Orthorhombic CsAuHgSe2 from first principles

CsAuHgSe2 was built from CsAuHgS2 (Cmme; itself a constructed crystal) by replacing S by Se.

VASP relaxed the cell in r2SCAN, with PBE PAW potentials (Se, Cs_sv, Au, Hg), a 520 eV cutoff, Gaussian smearing of 0.02 eV. That geometry also served for G0W0@HSE06 (VASP). A copy was also relaxed with PBEsol (VASP).

Computing times, on virtual CPUs of a shared Intel Xeon server
Method | k-points | One run
r2SCAN (VASP) | 4×4×4 | 3.9 min on 4 CPUs
PBEsol (VASP) | 4×4×4 | 4.3 min on 1 CPU
mBJ (VASP) | 4×4×4 | 4.5 min on 2 CPUs
MGGAC (VASP) | 4×4×4 | 4.7 min on 2 CPUs
DD-RSH-CAM (VASP) | 3×3×2 | 4.6 min on 16 CPUs
HSE06 (VASP) | 3×3×2 | 2.8 min on 16 CPUs
G0W0@HSE06 (VASP) | 2×2×2 | 37 min on 16 CPUs
evGW@r2SCAN (VASP) | 2×2×2 | 37 min on 16 CPUs
One run is the wall time to compute the 10-atom cell from scratch, at fixed geometry with those k-points, plus any analysis of its bands, orbitals and charges, which differs between methods. One run of DD-RSH-CAM (VASP) leaves out the run for its permittivity.

The G0W0@HSE06 gap is rough, as its basis and k-mesh aren't fully converged. Spin-orbit coupling is left out of the properties listed below, though the crystal holds Hg.

The crystal is orthorhombic (Cmme). Its primitive cell in extended XYZ format, in Å:
10
Lattice="3.4643 -6.9925 0 3.4643 6.9925 0 0 0 6.6461" pbc="T T T"
Se 3.464 -5.452 5.194
Se 3.464 5.452 1.452
Se 3.464 -1.541 5.194
Se 3.464 1.541 1.452
Cs 3.464 -3.496 1.757
Cs 3.464 3.496 4.889
Au 0 0 3.323
Au 3.464 0 3.323
Hg 1.732 0 0
Hg 5.196 0 0

At 0 K, PBEsol finds no imaginary vibration at the zone centre, though the machine-learned potential MACE-MPA-0 finds a vibration that is very soft or unstable.

Band gap (eV): r2SCAN gives 1.58, G0W0@HSE06 gives 2.43, PBEsol gives 1.10
Formation energy (eV/atom): r2SCAN gives −0.658, PBEsol gives −0.529
Volume per atom (Å³): r2SCAN gives 32.20, PBEsol gives 30.62
Mean static permittivity: PBEsol gives 13.9

In r2SCAN the gap is indirect; the valence edge is mainly Se p and Au d; the conduction edge is mainly Se p, Hg s, Se s and Au d. evGW@r2SCAN tends to overestimate gaps. The self-consistent evGW@r2SCAN in the program VASP gives a band gap of 2.52 eV. The machine-learned potential MACE-MPA-0 disagrees on the volume per atom, giving 34.77 Å³.